Relaxed structures from a DFT study of an O vacancy near the interface of amorphous SiO2 on amorphous InGaZnO4

They can include metastable forms and reference structures, such as a clean host or a free molecule. Learned potentials proposed many of the starting structures, and made any amorphous part.

A periodic cell (Ga20In20O149Si35Zn20, charge +2), relaxed in HSE06:
244
Lattice="11 0 0 0 11 0 0 0 26.3236" pbc="T T T"
Si 9.427 10.087 0.097
O 6.82 1.842 0.312
O 7.754 9.856 0.283
O 1.588 7.548 0.38
O 9.849 0.552 0.456
O 4.748 3.644 0.509
Zn 8.892 2.144 0.593
Ga 6.366 0.113 0.675
Zn 0.399 5.911 0.662
O 2.139 10.424 0.747
O 2.189 2.544 0.762
In 5.369 5.755 0.818
O 9.462 6.231 1.006
O 6.456 7.519 1.095
O 10.154 9.031 1.161
Ga 1.06 9.013 1.568
In 8.408 7.799 1.677
Zn 3.346 3.634 1.926
In 1.836 1.036 2.202
O 8.948 3.187 2.212
O 0.758 4.962 2.363
O 6.196 10.879 2.454
O 4.269 5.318 2.581
Ga 10.552 3.655 2.901
O 1.921 8.162 3.027
O 0.706 10.412 3.023
Zn 5.033 9.434 3.1
O 5.903 2.785 3.205
O 3.494 10.665 3.204
O 0.417 2.107 3.344
O 3.131 2.358 3.436
Zn 7.769 2.453 3.514
Zn 3.4 6.922 3.52
O 8.272 8.608 3.562
Ga 5.505 4.482 3.783
O 6.98 5.53 3.928
In 4.928 1.108 3.956
Zn 7.466 10.334 3.958
Ga 2.119 9.764 4.106
Zn 0.752 5.672 4.221
O 4.981 7.887 4.153
O 8.543 0.852 4.374
In 10.664 0.652 4.641
O 10.226 4.442 4.612
Zn 6.635 7.24 4.912
O 2.424 6.099 4.984
In 9.7 8.26 5.008
O 5.815 10.476 4.992
Ga 2.573 2.167 5.232
O 1.782 0.509 5.355
O 4.745 4.519 5.451
In 8.309 4.905 5.456
O 7.276 3.081 5.608
O 2.71 8.969 5.656
O 10.759 9.802 5.672
O 8.39 6.95 5.806
O 4.308 1.839 5.9
O 0.119 6.954 5.94
Zn 4.802 9.124 6.036
O 1.86 3.567 6.206
Ga 3.184 4.949 6.34
O 10.217 1.783 6.398
Zn 10.862 3.608 6.431
Ga 1.884 7.488 6.438
In 8.098 1.334 6.514
Ga 5.626 3.42 6.72
O 6.129 7.898 6.969
O 8.237 10.324 7.032
In 1.979 10.438 7.236
O 9.434 4.787 7.291
O 2.994 6.381 7.448
Ga 10.064 6.566 7.535
O 6.15 1.714 7.63
O 6.592 4.848 7.621
Zn 10.094 9.787 7.588
O 4.175 10.109 7.643
Ga 4.474 0.919 7.672
Ga 7.496 8.822 7.808
O 3.987 3.852 7.896
O 1.474 8.546 8.029
O 2.695 1.272 8.069
O 9.217 8.088 8.135
Zn 5.668 6.585 8.412
Zn 10.41 1.625 8.489
O 8.519 2.221 8.479
Ga 2.391 2.999 8.499
O 0.319 10.925 8.498
Ga 7.926 4.014 8.644
O 0.553 3.256 8.739
O 0.395 6.1 8.744
In 2.274 7.007 9.375
Ga 6.679 1.494 9.483
O 4.328 7.654 9.508
O 6.883 9.257 9.501
O 4.929 0.727 9.712
Ga 10.767 4.665 9.689
In 4.743 9.617 9.785
O 6.581 3.32 9.918
Zn 4.788 4.091 9.859
O 8.935 4.916 9.914
Zn 0.883 9.706 10.098
O 3.09 3.002 10.266
O 6.29 6.167 10.4
O 3.487 5.556 10.543
O 7.615 0.747 10.841
O 2.815 10.132 10.779
In 8.309 9.729 10.949
O 10.253 10.427 10.881
O 1.345 8.003 11.044
In 3.124 1.125 11.088
Ga 7.921 5.858 11.217
O 0.521 4.99 11.328
Ga 4.766 6.74 11.315
O 9.757 2.533 11.443
Zn 2.355 4.305 11.53
O 8.957 7.303 11.658
Ga 10.567 0.935 11.939
In 7.737 2.636 11.881
O 1.269 1.622 12.031
O 4.765 8.525 12.028
O 5.697 2.494 12.326
In 0.121 6.932 12.355
Zn 10.551 3.869 12.638
O 7.577 4.64 12.553
In 2.706 8.93 12.761
O 7.572 9.512 12.853
O 4.568 5.74 13.049
O 3.6 1.148 13.123
O 2.198 6.884 13.353
O 9.91 0.055 13.471
Si 5.124 1.559 13.55
O 2.462 4.202 13.454
Zn 8.503 7.906 13.543
Ga 5.755 9.212 13.539
O 5.93 0.152 13.677
O 10.232 5.527 13.654
O 10.395 8.399 13.696
O 1.357 10.139 13.735
Zn 7.898 0.189 13.935
In 5.962 4.263 13.9
Si 3.126 5.652 13.888
In 1.914 2.115 14.044
O 8.232 2.115 14.03
O 10.856 2.703 14.145
Si 10.838 9.88 14.169
O 6.644 7.761 14.383
O 4.082 9.222 14.51
O 5.147 2.579 14.769
Si 9.476 2.573 14.997
Si 9.765 5.486 15.205
O 8.656 6.674 15.407
O 9.107 4.053 15.546
O 6.371 5.325 15.529
O 3.442 5.671 15.466
Si 7.008 6.756 15.621
O 10.398 10.024 15.735
O 2.104 2.047 16.006
O 0.042 5.736 16.138
Si 4.061 9.701 16.083
O 9.747 1.56 16.218
O 5.407 10.574 16.266
O 7.916 10.798 16.398
O 2.766 10.553 16.492
Si 9.527 0.022 16.656
O 4.404 3.751 17.036
Si 3.609 5.132 16.996
O 6.652 7.444 17.027
O 4.211 8.468 17.096
Si 6.532 0.189 17.221
Si 2.48 1.022 17.159
O 6.32 1.782 17.358
O 2.109 4.968 17.596
Si 0.6 5.537 17.63
Si 4.984 2.544 17.91
O 4.474 6.122 17.945
Si 5.265 7.516 17.864
O 3.804 1.441 18.012
O 1.274 0.917 18.226
O 9.907 10.785 18.192
O 0.606 7.008 18.305
O 10.616 4.561 18.472
O 6.524 10.532 18.697
Si 10.921 0.721 19.055
O 10.084 2.087 19.287
O 5.755 8.088 19.306
O 5.423 3.131 19.361
O 2.649 8.117 19.614
Si 10.38 3.595 19.742
Si 1.21 7.382 19.738
Si 5.92 9.61 19.872
O 4.405 9.985 20.325
O 3.187 4.007 20.381
O 0.269 0.035 20.464
O 0.225 8.393 20.523
O 0.713 3.503 20.636
Si 4.769 3.88 20.611
O 1.414 6.026 20.585
O 9.196 4.17 20.713
O 5.301 5.4 20.83
Si 3.382 8.858 20.857
Si 1.838 4.549 21.046
O 6.801 9.762 21.213
Si 0.657 9.738 21.323
O 2.233 9.632 21.689
O 4.099 7.698 21.756
O 5.06 3.043 21.962
Si 5.051 6.427 22.044
Si 8.898 4.001 22.287
O 6.512 6.969 22.44
O 7.642 3.029 22.515
O 1.992 4.607 22.648
O 10.893 9.813 22.726
Si 6.819 10.377 22.722
O 6.148 0.844 22.784
Si 6.195 2.437 22.918
O 8.946 8.038 22.879
O 10.232 3.497 23.047
O 8.564 5.419 23.07
O 8.39 10.601 23.093
Si 7.883 6.894 23.236
O 4.409 5.57 23.297
Si 9.496 9.479 23.401
Si 2.952 5.071 23.831
O 6.129 9.421 23.808
O 5.849 2.873 24.448
O 2.324 6.403 24.535
Si 10.61 3.505 24.618
O 2.997 3.78 24.84
O 7.582 6.955 24.848
O 0.775 2.418 24.878
O 2.903 9.125 24.995
O 9.782 9.449 24.99
O 3.024 0.979 25.16
O 10.907 4.99 25.26
Si 2.288 2.434 25.449
O 9.182 3.215 25.365
Si 2.751 7.582 25.542
In 6.082 8.426 25.528
In 8.734 5.312 25.648
Si 3.227 10.497 25.831
Si 6.058 3.165 26.009
O 4.283 7.203 26.028
O 6.905 4.555 26.273
O 4.821 10.319 26.292

A periodic cell (Ga20In20O149Si35Zn20, charge +1, net moment 1 μB), relaxed in HSE06:
244
Lattice="11 0 0 0 11 0 0 0 26.3236" pbc="T T T"
Si 9.339 10.033 0.122
O 7.66 9.862 0.237
O 6.78 1.861 0.328
O 1.566 7.554 0.389
O 9.764 0.499 0.481
O 4.686 3.676 0.527
Zn 8.866 2.123 0.591
Zn 0.437 5.887 0.63
Ga 6.316 0.134 0.678
O 2.111 10.417 0.748
O 2.16 2.544 0.772
In 5.316 5.729 0.824
O 9.523 6.127 1.073
O 6.528 7.414 1.083
O 10.065 8.982 1.195
Ga 1.015 9.016 1.591
In 8.431 7.628 1.853
Zn 2.941 3.882 2.045
In 1.886 1.031 2.215
O 9.02 3.205 2.189
O 0.981 4.841 2.291
O 6.17 10.938 2.462
O 4.235 5.364 2.609
Ga 10.63 3.646 2.892
O 1.965 8.19 3.02
O 0.697 10.41 3.003
O 5.944 2.857 3.213
Zn 5.029 9.508 3.158
O 3.468 10.729 3.231
O 0.445 2.088 3.363
O 3.113 2.437 3.449
Zn 7.799 2.51 3.481
Zn 3.446 6.978 3.567
O 8.05 8.572 3.646
Ga 5.51 4.546 3.776
In 4.931 1.199 3.942
O 6.992 5.613 3.925
Zn 7.461 10.369 3.986
Zn 0.734 5.833 4.136
Ga 2.101 9.779 4.117
O 4.995 7.956 4.207
O 8.521 0.904 4.353
In 10.632 0.629 4.628
O 10.286 4.509 4.551
In 9.924 8.064 4.661
Zn 6.764 7.372 4.9
O 2.424 6.101 4.961
O 5.796 10.559 4.998
Ga 2.536 2.168 5.22
O 1.741 0.506 5.363
O 4.755 4.547 5.45
In 8.352 4.968 5.423
O 7.296 3.166 5.614
O 10.624 9.752 5.561
O 2.68 8.99 5.678
O 8.563 6.983 5.846
O 4.266 1.85 5.891
Zn 4.824 9.148 6.02
O 0.197 6.961 6.064
O 1.864 3.563 6.244
Ga 3.173 4.964 6.309
O 10.208 1.838 6.353
Zn 10.87 3.664 6.407
In 8.089 1.399 6.488
Ga 1.905 7.51 6.503
Ga 5.643 3.492 6.733
O 6.179 7.925 6.934
O 8.179 10.438 7.121
In 1.994 10.465 7.246
O 9.433 4.8 7.297
Zn 10.045 9.796 7.439
O 3.013 6.376 7.457
Ga 10 6.643 7.502
Ga 4.485 0.951 7.64
O 6.144 1.782 7.602
O 4.202 10.135 7.62
O 6.588 4.901 7.657
Ga 7.505 8.872 7.807
O 3.999 3.868 7.892
O 2.707 1.274 8.104
O 1.565 8.593 8.125
O 9.201 8.156 8.219
Zn 10.413 1.641 8.43
Zn 5.691 6.619 8.4
O 0.274 10.921 8.407
O 8.519 2.244 8.47
Ga 2.392 3.018 8.469
Ga 7.95 4.044 8.626
O 0.556 3.274 8.734
O 0.356 6.17 8.762
Ga 6.713 1.507 9.447
In 2.287 6.98 9.397
O 4.349 7.649 9.502
O 6.854 9.243 9.505
O 4.961 0.741 9.685
Ga 10.775 4.702 9.662
In 4.735 9.629 9.745
Zn 4.801 4.094 9.835
O 6.599 3.327 9.915
O 8.944 4.9 9.934
Zn 0.881 9.645 9.989
O 3.098 3.012 10.249
O 6.312 6.178 10.419
O 3.503 5.556 10.556
O 2.827 10.133 10.744
O 7.64 0.748 10.816
O 10.289 10.395 10.847
In 8.334 9.722 10.881
In 3.137 1.125 11.044
O 1.373 7.999 11.069
Ga 7.937 5.854 11.223
O 0.537 4.981 11.317
Ga 4.784 6.743 11.313
O 9.778 2.51 11.441
Zn 2.367 4.292 11.525
O 8.99 7.284 11.664
In 7.756 2.653 11.838
Ga 10.593 0.907 11.893
O 1.287 1.608 12.017
O 4.757 8.512 12.038
O 5.729 2.492 12.332
In 0.134 6.913 12.352
Zn 10.58 3.844 12.624
O 7.597 4.637 12.562
In 2.701 8.922 12.731
O 7.571 9.501 12.787
O 3.62 1.143 13.092
O 4.581 5.729 13.057
O 9.932 0.037 13.436
O 2.206 6.87 13.365
Si 5.139 1.55 13.541
O 2.475 4.185 13.453
Zn 8.517 7.921 13.519
Ga 5.761 9.208 13.523
O 5.944 0.142 13.674
O 10.256 5.5 13.653
O 10.41 8.386 13.698
O 1.375 10.13 13.745
Zn 7.92 0.192 13.804
In 5.974 4.247 13.892
Si 3.136 5.639 13.888
In 1.93 2.088 14.027
O 8.248 2.099 14.008
O 10.874 2.687 14.149
Si 10.85 9.87 14.159
O 6.682 7.788 14.393
O 4.095 9.219 14.508
O 5.148 2.566 14.766
Si 9.485 2.551 14.984
Si 9.774 5.46 15.197
O 8.672 6.652 15.407
O 9.109 4.03 15.537
O 6.369 5.336 15.511
O 3.442 5.655 15.471
Si 7.029 6.755 15.615
O 10.39 10.017 15.718
O 2.116 2.018 15.994
O 0.047 5.702 16.142
Si 4.075 9.69 16.078
O 9.741 1.542 16.213
O 5.409 10.577 16.279
O 2.774 10.528 16.501
O 7.918 10.77 16.458
Si 9.526 0.004 16.658
O 4.409 3.743 17.043
Si 3.616 5.126 17
O 6.673 7.427 17.033
O 4.231 8.454 17.09
Si 6.532 0.182 17.242
Si 2.493 1.002 17.153
O 6.329 1.78 17.374
O 2.118 4.969 17.612
Si 0.6 5.515 17.635
Si 4.988 2.535 17.916
O 4.487 6.112 17.949
Si 5.283 7.505 17.863
O 3.813 1.429 18.009
O 1.297 0.904 18.234
O 9.943 10.753 18.184
O 0.578 6.989 18.309
O 10.627 4.529 18.479
O 6.493 10.54 18.727
Si 10.943 0.69 19.054
O 10.101 2.052 19.283
O 5.758 8.082 19.309
O 5.408 3.117 19.375
O 2.62 8.096 19.62
Si 10.383 3.56 19.745
Si 1.179 7.365 19.744
Si 5.896 9.601 19.89
O 4.374 9.957 20.334
O 3.179 4.011 20.404
O 0.284 0.009 20.469
O 0.197 8.373 20.535
Si 4.76 3.86 20.632
O 1.38 6.007 20.585
O 0.709 3.481 20.652
O 9.178 4.108 20.699
O 5.313 5.371 20.855
Si 3.36 8.824 20.867
Si 1.822 4.542 21.062
O 6.766 9.756 21.238
Si 0.639 9.713 21.343
O 2.213 9.586 21.714
O 4.086 7.661 21.75
O 5.036 3.005 21.974
Si 5.048 6.404 22.064
Si 8.876 3.965 22.277
O 7.614 3.004 22.525
O 6.5 6.956 22.466
O 1.966 4.626 22.663
O 10.869 9.804 22.743
O 6.123 0.821 22.836
Si 6.793 10.353 22.757
O 8.937 8.022 22.866
Si 6.168 2.417 22.95
O 10.209 3.459 23.04
O 8.562 5.4 23.009
O 8.368 10.58 23.108
Si 7.892 6.863 23.232
O 4.395 5.55 23.31
Si 9.473 9.457 23.421
Si 2.935 5.066 23.849
O 6.116 9.38 23.832
O 5.812 2.877 24.467
Si 10.591 3.488 24.611
O 2.33 6.398 24.571
O 2.968 3.77 24.842
O 7.625 6.913 24.846
O 0.758 2.405 24.879
O 2.873 9.128 24.994
O 9.736 9.406 25.013
O 3 0.977 25.167
O 10.893 4.978 25.239
O 9.17 3.199 25.366
Si 2.268 2.428 25.468
Si 2.75 7.595 25.565
In 6.153 8.41 25.579
In 8.722 5.282 25.706
Si 3.202 10.494 25.838
Si 5.995 3.179 26.038
O 4.28 7.237 26.064
O 6.886 4.542 26.29
O 4.786 10.323 26.305

A periodic cell (Ga20In20O149Si35Zn20), relaxed in HSE06:
244
Lattice="11 0 0 0 11 0 0 0 26.3236" pbc="T T T"
Si 9.331 10.027 0.131
O 7.649 9.898 0.227
O 6.783 1.88 0.341
O 1.58 7.554 0.384
O 9.766 0.499 0.463
O 4.692 3.704 0.536
Zn 8.882 2.129 0.596
Zn 0.458 5.881 0.592
Ga 6.31 0.155 0.699
O 2.111 10.43 0.739
O 2.179 2.534 0.764
In 5.36 5.747 0.87
O 9.56 6.109 1.04
O 6.637 7.379 1.092
O 10.069 8.985 1.192
Ga 1.02 9.02 1.595
Zn 2.932 3.905 2.05
In 8.527 7.558 1.994
In 1.893 1.037 2.221
O 9.041 3.22 2.184
O 1 4.823 2.242
O 6.158 10.969 2.48
O 4.245 5.382 2.627
Ga 10.649 3.659 2.913
O 2.093 8.255 2.959
O 0.705 10.412 3.001
O 5.946 2.892 3.229
Zn 5.032 9.531 3.193
O 3.471 10.775 3.251
O 0.445 2.085 3.37
O 3.106 2.468 3.454
Zn 7.801 2.55 3.467
Zn 3.447 6.977 3.603
O 7.963 8.598 3.688
Ga 5.516 4.578 3.804
O 6.998 5.648 3.924
Zn 0.625 6.049 3.915
In 4.931 1.233 3.955
Zn 7.46 10.391 4.02
Ga 2.113 9.788 4.11
O 4.974 7.981 4.253
O 8.496 0.952 4.357
In 10.61 0.625 4.627
O 10.29 4.519 4.557
In 9.983 7.982 4.586
O 2.307 6.122 4.923
Zn 6.78 7.422 4.92
O 5.78 10.597 5.02
Ga 2.511 2.18 5.213
O 1.718 0.521 5.37
In 8.376 5.019 5.421
O 4.721 4.597 5.461
O 10.53 9.751 5.52
O 7.273 3.236 5.643
O 2.631 9.008 5.698
O 4.24 1.879 5.896
O 8.553 7.017 5.901
Zn 4.806 9.162 6.023
Ga 3.098 5.004 6.247
O 0.15 7.047 6.221
O 10.191 1.876 6.339
O 1.854 3.559 6.272
Zn 10.857 3.712 6.364
In 8.066 1.445 6.478
Ga 1.857 7.534 6.533
Ga 5.613 3.547 6.755
O 6.152 7.951 6.955
O 8.132 10.494 7.159
O 9.416 4.822 7.339
In 1.974 10.489 7.251
O 2.968 6.374 7.446
Zn 9.999 9.806 7.386
Ga 4.473 0.978 7.63
O 6.125 1.818 7.603
Ga 9.949 6.692 7.57
O 4.191 10.16 7.613
O 6.56 4.929 7.709
Ga 7.474 8.907 7.809
O 3.993 3.884 7.91
O 2.698 1.282 8.13
O 1.613 8.634 8.205
O 9.156 8.215 8.302
Zn 10.41 1.662 8.389
Zn 5.69 6.634 8.411
O 0.234 10.927 8.374
O 8.506 2.257 8.472
Ga 2.385 3.037 8.458
Ga 7.954 4.062 8.621
O 0.554 3.285 8.754
O 0.311 6.217 8.858
Ga 6.717 1.51 9.434
In 2.283 6.966 9.411
O 4.344 7.642 9.512
O 6.813 9.256 9.512
O 4.963 0.75 9.687
Ga 10.769 4.699 9.684
In 4.705 9.635 9.716
Zn 4.798 4.091 9.82
O 6.599 3.327 9.932
O 8.937 4.867 9.976
Zn 0.875 9.614 9.955
O 3.092 3.015 10.255
O 6.322 6.193 10.449
O 3.503 5.554 10.574
O 7.649 0.75 10.81
In 8.338 9.717 10.828
O 2.831 10.133 10.753
O 10.301 10.369 10.846
In 3.145 1.126 11.032
O 1.387 7.995 11.105
Ga 7.94 5.847 11.245
O 0.54 4.958 11.346
Ga 4.785 6.741 11.322
O 9.785 2.491 11.46
Zn 2.373 4.283 11.537
O 9.011 7.262 11.677
In 7.76 2.668 11.811
Ga 10.604 0.885 11.881
O 1.294 1.588 12.026
O 4.746 8.495 12.061
O 5.746 2.486 12.356
In 0.139 6.893 12.36
Zn 10.587 3.821 12.642
O 7.602 4.631 12.586
In 2.696 8.911 12.724
O 7.566 9.492 12.742
O 3.632 1.135 13.091
O 4.583 5.715 13.075
O 9.944 0.021 13.434
O 2.206 6.854 13.391
O 2.484 4.167 13.47
Zn 8.524 7.936 13.501
Ga 5.765 9.2 13.519
Si 5.147 1.538 13.552
O 5.953 0.129 13.687
Zn 7.931 0.194 13.714
O 10.256 5.481 13.669
O 10.415 8.371 13.714
O 1.385 10.117 13.77
In 5.976 4.232 13.899
Si 3.139 5.624 13.902
In 1.937 2.066 14.026
O 8.255 2.085 14.009
O 10.883 2.67 14.174
Si 10.856 9.857 14.166
O 6.719 7.804 14.407
O 4.107 9.208 14.521
O 5.15 2.549 14.783
Si 9.485 2.53 14.992
Si 9.777 5.439 15.21
O 8.686 6.633 15.442
O 6.365 5.344 15.509
O 3.444 5.643 15.488
O 9.109 4.009 15.551
Si 7.046 6.753 15.621
O 10.391 10.006 15.725
O 2.128 2.001 15.996
O 0.059 5.669 16.149
Si 4.085 9.677 16.085
O 9.732 1.524 16.228
O 5.413 10.57 16.3
O 2.781 10.51 16.514
O 7.924 10.739 16.509
Si 9.527 10.985 16.671
Si 3.626 5.118 17.013
O 6.682 7.421 17.043
O 4.419 3.735 17.059
O 4.238 8.443 17.101
Si 2.505 0.987 17.155
Si 6.537 0.171 17.262
O 6.342 1.772 17.385
O 2.13 4.963 17.635
Si 0.607 5.496 17.642
Si 4.997 2.522 17.923
Si 5.293 7.497 17.87
O 3.824 1.415 18.012
O 4.5 6.103 17.962
O 1.317 0.896 18.245
O 9.97 10.729 18.192
O 0.567 6.973 18.313
O 10.64 4.505 18.487
O 6.478 10.544 18.754
Si 10.964 0.67 19.061
O 10.12 2.029 19.292
O 5.764 8.075 19.318
O 5.409 3.093 19.388
O 2.61 8.083 19.62
Si 1.169 7.352 19.746
Si 10.393 3.538 19.753
Si 5.889 9.593 19.907
O 4.362 9.937 20.343
O 3.18 4.003 20.414
O 0.19 8.36 20.542
O 0.308 10.992 20.477
Si 4.761 3.838 20.643
O 1.373 5.994 20.585
O 0.714 3.47 20.671
O 9.172 4.075 20.688
O 5.326 5.345 20.856
Si 3.355 8.798 20.872
Si 1.825 4.536 21.076
O 6.751 9.749 21.256
Si 0.64 9.693 21.356
O 4.083 7.629 21.741
O 2.212 9.55 21.73
O 5.027 2.98 21.984
Si 5.061 6.385 22.06
Si 8.87 3.949 22.269
O 6.51 6.957 22.434
O 7.602 2.997 22.526
O 1.978 4.642 22.672
O 8.941 8.023 22.846
O 10.87 9.798 22.753
Si 6.794 10.342 22.778
O 6.12 0.808 22.862
Si 6.161 2.406 22.968
O 10.2 3.437 23.029
O 8.569 5.399 22.963
O 8.374 10.581 23.097
Si 7.899 6.857 23.208
O 4.42 5.529 23.307
Si 9.468 9.451 23.424
Si 2.96 5.059 23.861
O 6.142 9.356 23.854
O 5.809 2.877 24.478
Si 10.598 3.488 24.599
O 2.385 6.392 24.595
O 2.985 3.751 24.832
O 7.634 6.895 24.816
O 0.766 2.406 24.867
O 2.899 9.124 25
O 9.712 9.392 25.015
O 3.004 0.969 25.146
O 10.91 4.984 25.191
O 9.182 3.205 25.365
Si 2.275 2.417 25.464
Si 2.79 7.598 25.591
In 6.222 8.408 25.624
In 8.729 5.289 25.705
Si 3.212 10.497 25.843
Si 5.995 3.194 26.05
O 4.32 7.256 26.104
O 6.895 4.547 26.284
O 4.791 10.344 26.314

A periodic cell (Ga20In20O149Si35Zn20), relaxed in HSE06:
244
Lattice="11 0 0 0 11 0 0 0 26.3236" pbc="T T T"
O 4.792 10.332 -0.001
Si 9.363 10.044 0.126
O 7.676 9.896 0.258
O 9.788 0.521 0.44
O 6.771 1.862 0.391
O 1.589 7.558 0.42
O 4.689 3.712 0.543
Zn 8.886 2.135 0.608
Zn 0.441 5.883 0.608
Ga 6.317 0.132 0.738
O 2.137 10.486 0.744
O 2.189 2.554 0.761
In 5.356 5.746 0.877
O 9.543 6.136 1.021
O 6.599 7.41 1.087
O 10.112 9.007 1.176
Ga 1.136 9.035 1.607
In 8.524 7.635 1.889
Zn 2.899 3.949 2.079
In 1.901 1.078 2.235
O 9.015 3.261 2.167
O 0.981 4.812 2.238
O 6.025 10.796 2.488
O 4.258 5.405 2.645
O 2.618 8.48 2.797
Zn 4.627 9.405 2.81
Ga 10.632 3.643 2.905
O 0.75 10.319 3.012
O 5.932 2.853 3.196
O 0.373 2.024 3.305
O 3.466 10.935 3.339
O 3.056 2.548 3.474
Zn 7.804 2.551 3.463
O 8.067 8.579 3.637
Zn 3.563 6.994 3.729
Ga 5.501 4.53 3.803
O 6.958 5.629 3.929
Zn 7.392 10.328 3.902
In 4.991 1.212 4.029
Zn 0.625 6.009 3.952
O 8.486 0.899 4.236
Ga 2.154 9.856 4.152
O 5.057 8.177 4.269
In 10.562 0.605 4.627
O 10.289 4.492 4.552
In 10.042 7.976 4.566
O 2.333 6.123 4.912
Zn 6.824 7.434 4.866
Ga 2.49 2.186 5.209
O 6.081 10.873 5.259
O 1.666 0.534 5.375
In 8.354 4.992 5.411
O 4.693 4.567 5.455
O 10.465 9.748 5.534
O 7.246 3.203 5.601
O 2.579 9.009 5.695
O 8.575 6.997 5.827
O 4.186 1.856 5.906
Zn 5.002 9.304 5.982
O 0.167 7.009 6.224
O 10.073 1.84 6.305
O 1.811 3.551 6.28
Ga 3.078 4.981 6.268
In 7.899 1.301 6.37
Zn 10.805 3.649 6.373
Ga 1.86 7.535 6.553
Ga 5.598 3.55 6.758
O 6.193 7.962 6.957
O 9.391 4.802 7.323
In 1.974 10.478 7.255
O 2.977 6.371 7.445
Zn 10.007 9.773 7.412
O 8.155 10.512 7.368
O 6.081 1.852 7.597
Ga 9.969 6.644 7.566
O 4.202 10.154 7.568
Ga 4.458 0.978 7.65
O 6.548 4.927 7.691
O 3.95 3.877 7.903
Ga 7.499 8.872 7.866
O 2.687 1.257 8.164
O 1.609 8.62 8.214
Zn 10.314 1.608 8.337
O 9.177 8.154 8.295
O 8.441 2.23 8.44
Zn 5.676 6.639 8.395
O 0.237 10.917 8.373
Ga 2.343 3.014 8.458
Ga 7.936 4.041 8.606
O 0.506 3.232 8.741
O 0.326 6.159 8.851
Ga 6.752 1.504 9.401
In 2.275 6.944 9.417
O 4.333 7.63 9.509
O 6.811 9.175 9.566
O 4.982 0.725 9.667
Ga 10.756 4.653 9.69
In 4.71 9.62 9.704
Zn 4.781 4.075 9.815
O 6.581 3.318 9.929
O 8.924 4.851 9.96
Zn 0.873 9.611 9.959
O 3.073 3.004 10.25
O 6.309 6.17 10.443
O 3.495 5.542 10.579
O 2.833 10.12 10.744
O 7.636 0.742 10.816
O 10.293 10.363 10.845
In 8.328 9.723 10.851
In 3.137 1.113 11.021
O 1.377 7.984 11.105
Ga 7.93 5.831 11.234
O 0.528 4.939 11.347
Ga 4.782 6.728 11.321
O 9.768 2.487 11.462
Zn 2.363 4.269 11.541
O 9.003 7.24 11.682
In 7.74 2.659 11.806
Ga 10.593 0.883 11.875
O 1.285 1.577 12.021
O 4.738 8.479 12.066
O 5.731 2.485 12.361
In 0.128 6.881 12.356
Zn 10.568 3.813 12.647
O 7.597 4.62 12.585
In 2.69 8.897 12.724
O 7.564 9.484 12.765
O 3.621 1.126 13.083
O 4.578 5.703 13.079
O 9.938 0.016 13.431
O 2.198 6.842 13.392
O 2.477 4.157 13.472
Zn 8.516 7.915 13.504
Ga 5.758 9.189 13.521
Si 5.134 1.53 13.552
O 5.942 0.122 13.683
Zn 7.921 0.189 13.73
O 10.252 5.474 13.674
O 10.407 8.363 13.711
O 1.379 10.105 13.766
In 5.969 4.22 13.9
Si 3.133 5.613 13.902
In 1.928 2.056 14.021
O 8.245 2.08 14.018
O 10.875 2.662 14.174
Si 10.848 9.85 14.161
O 6.704 7.785 14.408
O 4.101 9.204 14.524
O 5.135 2.537 14.787
Si 9.479 2.525 14.994
Si 9.771 5.433 15.213
O 8.678 6.625 15.443
O 6.362 5.326 15.515
O 3.436 5.633 15.49
O 9.106 4.003 15.557
Si 7.036 6.739 15.623
O 10.385 10.001 15.722
O 2.128 1.998 15.992
Si 4.081 9.677 16.086
O 9.732 1.521 16.231
O 0.053 5.667 16.152
O 5.406 10.573 16.3
O 2.776 10.507 16.517
O 7.919 10.741 16.5
Si 9.524 10.981 16.667
Si 3.619 5.112 17.016
O 6.676 7.408 17.045
O 4.418 3.733 17.073
O 4.237 8.444 17.104
Si 2.5 0.986 17.154
Si 6.534 0.172 17.259
O 6.337 1.771 17.397
O 2.123 4.955 17.639
Si 0.603 5.496 17.643
Si 4.991 2.518 17.936
Si 5.287 7.492 17.871
O 3.816 1.412 18.018
O 4.487 6.103 17.965
O 1.308 0.899 18.241
O 9.961 10.73 18.192
O 0.569 6.976 18.308
O 10.631 4.513 18.494
O 6.485 10.537 18.748
Si 10.955 0.674 19.056
O 10.114 2.034 19.293
O 5.759 8.071 19.319
O 5.398 3.083 19.407
O 2.61 8.092 19.614
Si 1.172 7.356 19.74
Si 10.386 3.542 19.757
Si 5.888 9.591 19.901
O 4.363 9.947 20.335
O 3.174 3.993 20.436
O 0.191 8.363 20.537
O 0.3 10.996 20.473
O 1.38 6 20.579
O 0.704 3.479 20.678
Si 4.755 3.838 20.659
O 9.165 4.077 20.695
O 5.313 5.35 20.86
Si 3.354 8.81 20.864
Si 1.818 4.542 21.082
Si 0.639 9.698 21.349
O 6.748 9.746 21.253
O 4.084 7.645 21.738
O 2.211 9.562 21.723
O 5.029 2.999 22.011
Si 5.054 6.396 22.059
Si 8.871 3.949 22.277
O 6.507 6.956 22.439
O 7.605 2.996 22.54
O 1.961 4.665 22.679
O 10.869 9.797 22.746
O 8.935 8.023 22.849
Si 6.793 10.348 22.768
O 6.116 0.811 22.853
Si 6.165 2.408 22.984
O 10.205 3.441 23.032
O 8.566 5.397 22.978
O 8.373 10.584 23.086
Si 7.895 6.857 23.213
O 4.405 5.554 23.312
Si 9.466 9.454 23.416
O 6.137 9.368 23.85
Si 2.947 5.08 23.866
O 5.828 2.854 24.506
Si 10.601 3.483 24.603
O 2.362 6.408 24.608
O 2.989 3.771 24.831
O 7.627 6.896 24.822
O 0.778 2.41 24.863
O 2.881 9.137 25.018
O 9.709 9.402 25.005
O 3.028 0.992 25.134
O 10.906 4.978 25.204
O 9.182 3.193 25.36
Si 2.285 2.435 25.465
Si 2.787 7.607 25.603
In 6.213 8.41 25.606
In 8.725 5.274 25.699
Si 3.22 10.522 25.832
Si 5.997 3.183 26.078
O 4.316 7.259 26.096
O 6.902 4.536 26.307
